Relaxed structures: P63/mmc CrSb(10-10) on Pnma Ru2Si(001)

1 cell of CrSb(10-10) on 1 of Ru2Si(001), with [1-210] along [010]; the film is strained by −3.8% and −4.4% in the plane and +4.5% along its normal. The learned potential PET-MAD placed the film on the substrate, for up to three pairs of terminations. DFT then relaxed up to 6 Å on each side of the interface, with the rest of the substrate held and the rest of the film rigid, and the same atoms of each slab alone.

The interface (8 Cr, 16 Ru, 8 Sb and 8 Si atoms), relaxed in r2SCAN+rVV10:
40
Lattice="4.0035 0 0 0 5.2604 0 0 0 43.2" pbc="T T F"
Ru 3.002 4.013 7.363
Si 3 1.542 7.475
Ru 1.004 5.18 8.139
Ru 0.998 2.482 8.636
Si 3.002 3.625 9.641
Ru 3.002 0.874 9.817
Ru 1.001 4.379 10.698
Si 1.001 1.576 10.99
Ru 3.001 2.708 11.866
Ru 3.003 0.074 12.393
Si 1.001 4.206 13.24
Ru 1.001 1.753 13.478
Ru 3.003 3.508 14.446
Si 3.003 1.054 14.684
Ru 1.001 5.186 15.531
Ru 1.001 2.577 16.059
Si 3.002 3.664 16.941
Ru 3.003 0.842 17.185
Ru 1.001 4.429 18.138
Si 1.001 1.649 18.267
Ru 3.003 2.693 19.194
Ru 3.002 5.245 19.769
Si 1.001 3.998 20.62
Ru 1.001 1.57 20.667
Sb 3.002 1.336 22.191
Cr 1.001 2.793 23.133
Cr 1.001 5.212 23.159
Sb 3.002 3.993 24.511
Sb 1.001 1.379 25.564
Cr 3.002 0.082 26.893
Cr 3.002 2.663 26.901
Sb 1.001 4.002 28.108
Sb 3.002 1.372 29.363
Cr 1.001 0.057 30.619
Cr 1.001 2.687 30.619
Sb 3.002 4.002 31.874
Sb 1.001 1.372 33.129
Cr 3.002 0.057 34.384
Cr 3.002 2.687 34.384
Sb 1.001 4.002 35.639

The slab of Pnma Ru2Si(001) alone (16 Ru and 8 Si atoms), relaxed in r2SCAN+rVV10:
24
Lattice="4.0035 0 0 0 5.2604 0 0 0 26.88" pbc="T T F"
Ru 3.002 4.013 6.839
Si 3 1.542 6.952
Ru 1.004 5.18 7.615
Ru 0.998 2.482 8.113
Si 3.002 3.625 9.117
Ru 3.002 0.874 9.294
Ru 1.001 4.379 10.174
Si 1.001 1.576 10.466
Ru 3.001 2.708 11.342
Ru 3.003 0.074 11.87
Si 1.001 4.206 12.716
Ru 1.001 1.753 12.955
Ru 3.003 3.508 13.922
Si 3.003 1.054 14.16
Ru 1.001 5.186 15.007
Ru 1.001 2.559 15.539
Si 3.003 3.651 16.428
Ru 3.003 0.857 16.714
Ru 1.001 4.391 17.6
Si 1.001 1.652 17.771
Ru 3.003 2.728 18.792
Ru 3.003 5.238 19.214
Si 1.001 3.74 19.948
Ru 1.001 1.23 20.058

The strained slab of P63/mmc CrSb(10-10) alone (8 Cr and 8 Sb atoms), relaxed in r2SCAN+rVV10:
16
Lattice="4.0035 0 0 0 5.2604 0 0 0 26.88" pbc="T T F"
Sb 3.004 1.409 6.617
Cr 1.002 0.111 7.899
Cr 1.002 2.708 7.899
Sb 3.004 4.04 9.163
Sb 1.002 1.409 10.32
Cr 3.004 0.106 11.603
Cr 3.004 2.713 11.603
Sb 1.002 4.039 12.812
Sb 3.004 1.409 14.068
Cr 1.002 0.094 15.323
Cr 1.002 2.724 15.323
Sb 3.004 4.039 16.578
Sb 1.002 1.409 17.833
Cr 3.004 0.094 19.088
Cr 3.004 2.724 19.088
Sb 1.002 4.039 20.343
